Relaxed structures from a DFT study of the reaction AsH3(g) → AsH2* + H* (dissociative adsorption; AsH2 goes to the Ga atom and H to the Ge atom) at the two atoms of one dimer (bare Ge and bare Ga) on clean Ge(001)-2×1

They can include metastable forms and reference structures, such as a clean host or a free molecule. Learned potentials proposed many of the starting structures, and made any amorphous part.

A slab (AsGaGe111H35, net moment 1 μB), relaxed in r2SCAN+rVV10 with the first 64 atoms held:
148
Lattice="16.001 0 0 0 16.001 0 0 0 25" pbc="T T F"
H 2 0.829 6
H 6 0.829 6
H 10.001 0.829 6
H 14.001 0.829 6
H 2 3.171 6
H 6 3.171 6
H 10.001 3.171 6
H 14.001 3.171 6
H 2 4.829 6
H 6 4.829 6
H 10.001 4.829 6
H 14.001 4.829 6
H 2 7.171 6
H 6 7.171 6
H 10.001 7.171 6
H 14.001 7.171 6
H 2 8.83 6
H 6 8.83 6
H 10.001 8.83 6
H 14.001 8.83 6
H 2 11.172 6
H 6 11.172 6
H 10.001 11.172 6
H 14.001 11.172 6
H 2 12.83 6
H 6 12.83 6
H 10.001 12.83 6
H 14.001 12.83 6
H 2 15.172 6
H 6 15.172 6
H 10.001 15.172 6
H 14.001 15.172 6
Ge 2 2 7
Ge 6 2 7
Ge 10.001 2 7
Ge 14.001 2 7
Ge 2 6 7
Ge 6 6 7
Ge 10.001 6 7
Ge 14.001 6 7
Ge 2 10.001 7
Ge 6 10.001 7
Ge 10.001 10.001 7
Ge 14.001 10.001 7
Ge 2 14.001 7
Ge 6 14.001 7
Ge 10.001 14.001 7
Ge 14.001 14.001 7
Ge 0 2 8.414
Ge 4 2 8.414
Ge 8.001 2 8.414
Ge 12.001 2 8.414
Ge 0 6 8.414
Ge 4 6 8.414
Ge 8.001 6 8.414
Ge 12.001 6 8.414
Ge 0 10.001 8.414
Ge 4 10.001 8.414
Ge 8.001 10.001 8.414
Ge 12.001 10.001 8.414
Ge 0 14.001 8.414
Ge 4 14.001 8.414
Ge 8.001 14.001 8.414
Ge 12.001 14.001 8.414
Ge 4.062 0 9.822
Ge 12.057 0 9.824
Ge 15.986 0 9.824
Ge 4.021 3.998 9.822
Ge 7.952 4.004 9.83
Ge 12.012 4 9.821
Ge 15.949 3.997 9.814
Ge 4.067 7.999 9.826
Ge 7.983 8.002 9.831
Ge 12.038 7.999 9.833
Ge 15.982 8.001 9.828
Ge 4.019 12.002 9.822
Ge 7.949 11.999 9.83
Ge 12.011 12.001 9.823
Ge 15.946 12.006 9.815
Ge 7.978 15.997 9.818
Ge 2.031 0.002 11.143
Ge 1.974 3.999 11.138
Ge 2.031 8.001 11.142
Ge 1.972 12.002 11.139
Ge 10.017 15.996 11.135
Ge 9.983 4.013 11.164
Ge 10.011 7.996 11.178
Ge 9.979 11.986 11.166
Ge 6.027 0.001 11.328
Ge 14.027 0.002 11.326
Ge 5.975 4.001 11.325
Ge 13.983 3.987 11.302
Ge 6.028 7.996 11.343
Ge 14.012 8.003 11.325
Ge 5.973 12 11.327
Ge 13.98 12.019 11.306
Ge 2.003 2.004 12.532
Ge 9.999 1.986 12.511
Ge 2.004 5.997 12.529
Ge 2.001 10.003 12.53
Ge 2 14.001 12.529
Ge 9.996 14.002 12.535
Ge 9.98 6.01 12.577
Ge 9.968 9.99 12.579
Ge 6.012 2.002 12.786
Ge 13.998 2.003 12.782
Ge 6.017 5.984 12.8
Ge 14.021 5.979 12.754
Ge 6.004 10.01 12.793
Ge 14.019 10.027 12.756
Ge 5.999 14.002 12.786
Ge 14.001 14.006 12.789
Ge 3.919 1.872 14.124
Ge 11.884 1.854 14.068
Ge 0.083 2.127 14.121
Ge 8.1 2.142 14.123
Ge 0.087 5.867 14.116
Ge 11.963 5.985 14.107
Ge 3.918 6.132 14.118
Ge 3.914 9.874 14.119
Ge 0.085 10.137 14.117
Ge 11.975 10.051 14.138
Ge 0.087 13.871 14.124
Ge 8.082 13.883 14.131
Ge 3.912 14.129 14.125
Ge 11.919 14.177 14.133
Ge 8.087 5.879 14.161
Ge 8.068 10.095 14.154
Ge 0.988 -0.001 14.91
Ge 8.99 0.01 14.905
Ge 3.025 4.004 14.92
Ge 0.977 8.002 14.902
Ge 3.011 11.999 14.912
Ge 10.945 12.094 14.905
Ga 10.991 8.014 15.009
Ge 11.051 3.935 15.087
Ge 8.554 7.993 15.343
Ge 3.377 0.002 15.735
Ge 11.378 0.033 15.724
Ge 0.625 3.999 15.725
Ge 3.368 8.003 15.728
Ge 0.619 12.001 15.737
Ge 8.575 12.001 15.732
Ge 8.569 3.992 15.783
H 13.922 3.913 17.003
As 12.427 3.893 17.224
H 12.318 2.713 18.146
H 12.309 5.005 18.231

A slab (AsGaGe111H35, net moment 1 μB), relaxed in r2SCAN+rVV10 with the first 64 atoms held:
148
Lattice="16.001 0 0 0 16.001 0 0 0 25" pbc="T T F"
H 2 0.829 6
H 6 0.829 6
H 10.001 0.829 6
H 14.001 0.829 6
H 2 3.171 6
H 6 3.171 6
H 10.001 3.171 6
H 14.001 3.171 6
H 2 4.829 6
H 6 4.829 6
H 10.001 4.829 6
H 14.001 4.829 6
H 2 7.171 6
H 6 7.171 6
H 10.001 7.171 6
H 14.001 7.171 6
H 2 8.83 6
H 6 8.83 6
H 10.001 8.83 6
H 14.001 8.83 6
H 2 11.172 6
H 6 11.172 6
H 10.001 11.172 6
H 14.001 11.172 6
H 2 12.83 6
H 6 12.83 6
H 10.001 12.83 6
H 14.001 12.83 6
H 2 15.172 6
H 6 15.172 6
H 10.001 15.172 6
H 14.001 15.172 6
Ge 2 2 7
Ge 6 2 7
Ge 10.001 2 7
Ge 14.001 2 7
Ge 2 6 7
Ge 6 6 7
Ge 10.001 6 7
Ge 14.001 6 7
Ge 2 10.001 7
Ge 6 10.001 7
Ge 10.001 10.001 7
Ge 14.001 10.001 7
Ge 2 14.001 7
Ge 6 14.001 7
Ge 10.001 14.001 7
Ge 14.001 14.001 7
Ge 0 2 8.414
Ge 4 2 8.414
Ge 8.001 2 8.414
Ge 12.001 2 8.414
Ge 0 6 8.414
Ge 4 6 8.414
Ge 8.001 6 8.414
Ge 12.001 6 8.414
Ge 0 10.001 8.414
Ge 4 10.001 8.414
Ge 8.001 10.001 8.414
Ge 12.001 10.001 8.414
Ge 0 14.001 8.414
Ge 4 14.001 8.414
Ge 8.001 14.001 8.414
Ge 12.001 14.001 8.414
Ge 4.059 0 9.822
Ge 7.983 0 9.824
Ge 12.065 0 9.823
Ge 15.988 0 9.825
Ge 4.019 3.995 9.816
Ge 7.946 4.002 9.831
Ge 12.013 3.999 9.825
Ge 15.952 3.996 9.817
Ge 4.059 8 9.823
Ge 7.982 8.001 9.833
Ge 12.044 8 9.83
Ge 15.983 8.001 9.826
Ge 4.02 12.006 9.816
Ge 7.946 11.999 9.831
Ge 12.014 12.001 9.824
Ge 15.952 12.005 9.817
Ge 2.03 0.001 11.148
Ge 10.032 0 11.14
Ge 1.983 3.997 11.139
Ge 2.028 8.002 11.145
Ge 1.983 12.004 11.138
Ge 9.978 4.011 11.165
Ge 10.02 8 11.173
Ge 9.978 11.988 11.165
Ge 6.022 -0.001 11.327
Ge 14.032 0 11.331
Ge 5.966 4.001 11.323
Ge 13.983 3.986 11.308
Ge 6.019 8 11.334
Ge 14.014 8.001 11.324
Ge 5.967 12 11.323
Ge 13.983 12.017 11.308
Ge 1.997 2.001 12.535
Ge 9.993 1.994 12.536
Ge 1.99 5.989 12.516
Ge 1.991 10.013 12.517
Ge 1.997 14.001 12.532
Ge 9.994 14.005 12.533
Ge 9.963 6.008 12.579
Ge 9.964 9.992 12.581
Ge 5.985 1.999 12.782
Ge 14 2.001 12.791
Ge 5.976 5.989 12.788
Ge 14.02 5.979 12.758
Ge 5.976 10.011 12.787
Ge 14.019 10.023 12.757
Ge 5.985 14.001 12.784
Ge 14.001 14.001 12.792
Ge 11.914 1.838 14.132
Ge 3.906 1.871 14.135
Ge 0.083 2.13 14.132
Ge 8.069 2.117 14.121
Ge 0.107 5.861 14.08
Ge 8.046 5.898 14.141
Ge 11.976 5.97 14.145
Ge 3.888 6.141 14.118
Ge 3.889 9.859 14.12
Ge 11.978 10.034 14.147
Ge 0.107 10.142 14.08
Ge 8.046 10.102 14.142
Ge 0.086 13.871 14.131
Ge 8.071 13.881 14.119
Ge 3.903 14.128 14.133
Ge 11.913 14.165 14.131
Ge 0.987 0 14.922
Ge 8.975 -0.001 14.919
Ge 10.938 3.923 14.898
Ge 3.003 4.006 14.903
Ge 3.002 11.993 14.904
Ge 10.939 12.081 14.898
Ge 0.888 8.002 15.043
Ga 10.937 8.003 14.981
Ge 8.508 8 15.343
Ge 3.377 -0.001 15.744
Ge 0.617 4.013 15.722
Ge 8.564 3.998 15.722
Ge 0.616 11.988 15.722
Ge 8.565 12.002 15.723
Ge 11.367 0.001 15.757
Ge 3.369 8 15.76
As 15.787 7.997 17.327
H 14.286 8.019 17.408
H 0.056 6.828 18.229
H 0.092 9.119 18.276

A slab (AsGaGe111H35, net moment 1 μB), relaxed in r2SCAN+rVV10 with the first 64 atoms held:
148
Lattice="16.001 0 0 0 16.001 0 0 0 25" pbc="T T F"
H 2 0.829 6
H 6 0.829 6
H 10.001 0.829 6
H 14.001 0.829 6
H 2 3.171 6
H 6 3.171 6
H 10.001 3.171 6
H 14.001 3.171 6
H 2 4.829 6
H 6 4.829 6
H 10.001 4.829 6
H 14.001 4.829 6
H 2 7.171 6
H 6 7.171 6
H 10.001 7.171 6
H 14.001 7.171 6
H 2 8.83 6
H 6 8.83 6
H 10.001 8.83 6
H 14.001 8.83 6
H 2 11.172 6
H 6 11.172 6
H 10.001 11.172 6
H 14.001 11.172 6
H 2 12.83 6
H 6 12.83 6
H 10.001 12.83 6
H 14.001 12.83 6
H 2 15.172 6
H 6 15.172 6
H 10.001 15.172 6
H 14.001 15.172 6
Ge 2 2 7
Ge 6 2 7
Ge 10.001 2 7
Ge 14.001 2 7
Ge 2 6 7
Ge 6 6 7
Ge 10.001 6 7
Ge 14.001 6 7
Ge 2 10.001 7
Ge 6 10.001 7
Ge 10.001 10.001 7
Ge 14.001 10.001 7
Ge 2 14.001 7
Ge 6 14.001 7
Ge 10.001 14.001 7
Ge 14.001 14.001 7
Ge 0 2 8.414
Ge 4 2 8.414
Ge 8.001 2 8.414
Ge 12.001 2 8.414
Ge 0 6 8.414
Ge 4 6 8.414
Ge 8.001 6 8.414
Ge 12.001 6 8.414
Ge 0 10.001 8.414
Ge 4 10.001 8.414
Ge 8.001 10.001 8.414
Ge 12.001 10.001 8.414
Ge 0 14.001 8.414
Ge 4 14.001 8.414
Ge 8.001 14.001 8.414
Ge 12.001 14.001 8.414
Ge 4.064 0 9.822
Ge 7.987 0 9.824
Ge 12.065 0 9.822
Ge 15.988 0 9.825
Ge 4.015 3.999 9.823
Ge 7.944 4.001 9.828
Ge 12.009 3.998 9.823
Ge 15.943 3.997 9.817
Ge 4.067 8 9.824
Ge 7.988 8.001 9.831
Ge 12.048 8 9.827
Ge 15.984 8.001 9.827
Ge 4.016 12.002 9.823
Ge 7.943 12.001 9.827
Ge 12.009 12.002 9.823
Ge 15.943 12.004 9.817
Ge 2.033 0.001 11.144
Ge 10.034 0.001 11.142
Ge 1.969 4 11.141
Ge 2.033 8.001 11.141
Ge 1.969 12.002 11.141
Ge 9.973 4.011 11.159
Ge 10.026 8.001 11.17
Ge 9.973 11.989 11.159
Ge 6.028 0 11.328
Ge 14.031 0 11.328
Ge 5.97 4.003 11.327
Ge 13.977 3.987 11.31
Ge 6.028 8 11.337
Ge 14.017 8.001 11.324
Ge 5.97 11.998 11.327
Ge 13.976 12.015 11.31
Ge 1.998 2.001 12.534
Ge 9.995 1.998 12.534
Ge 2 6 12.53
Ge 2 10.002 12.531
Ge 1.998 14 12.531
Ge 9.995 14.003 12.531
Ge 9.97 6.003 12.56
Ge 9.97 9.999 12.561
Ge 5.994 2.001 12.784
Ge 13.999 2 12.788
Ge 6.006 5.992 12.795
Ge 14.013 5.982 12.761
Ge 6.006 10.009 12.794
Ge 14.012 10.02 12.76
Ge 5.994 14 12.786
Ge 13.999 14.002 12.79
Ge 11.914 1.841 14.13
Ge 3.911 1.873 14.128
Ge 0.083 2.128 14.127
Ge 8.077 2.122 14.126
Ge 0.083 5.865 14.119
Ge 8.079 5.913 14.142
Ge 11.947 5.993 14.112
Ge 3.914 6.129 14.12
Ge 3.915 9.873 14.12
Ge 11.948 10.009 14.113
Ge 0.082 10.134 14.119
Ge 8.079 10.086 14.142
Ge 0.085 13.871 14.126
Ge 8.079 13.877 14.124
Ge 3.91 14.13 14.127
Ge 11.913 14.161 14.128
Ge 0.985 -0.001 14.914
Ge 8.98 -0.001 14.918
Ge 10.959 3.932 14.902
Ge 3.013 4.004 14.915
Ge 0.976 7.999 14.901
Ge 3.013 11.998 14.914
Ge 10.959 12.07 14.902
Ga 11.054 8.001 15.19
Ge 8.58 7.999 15.348
Ge 3.374 0.001 15.739
Ge 0.62 3.999 15.738
Ge 8.583 4.006 15.721
Ge 3.365 8.001 15.727
Ge 0.62 12 15.737
Ge 8.582 11.994 15.721
Ge 11.372 0 15.751
As 12.15 8.009 17.531
H 13.652 8.017 17.622
H 11.9 6.878 18.492
H 11.888 9.145 18.481
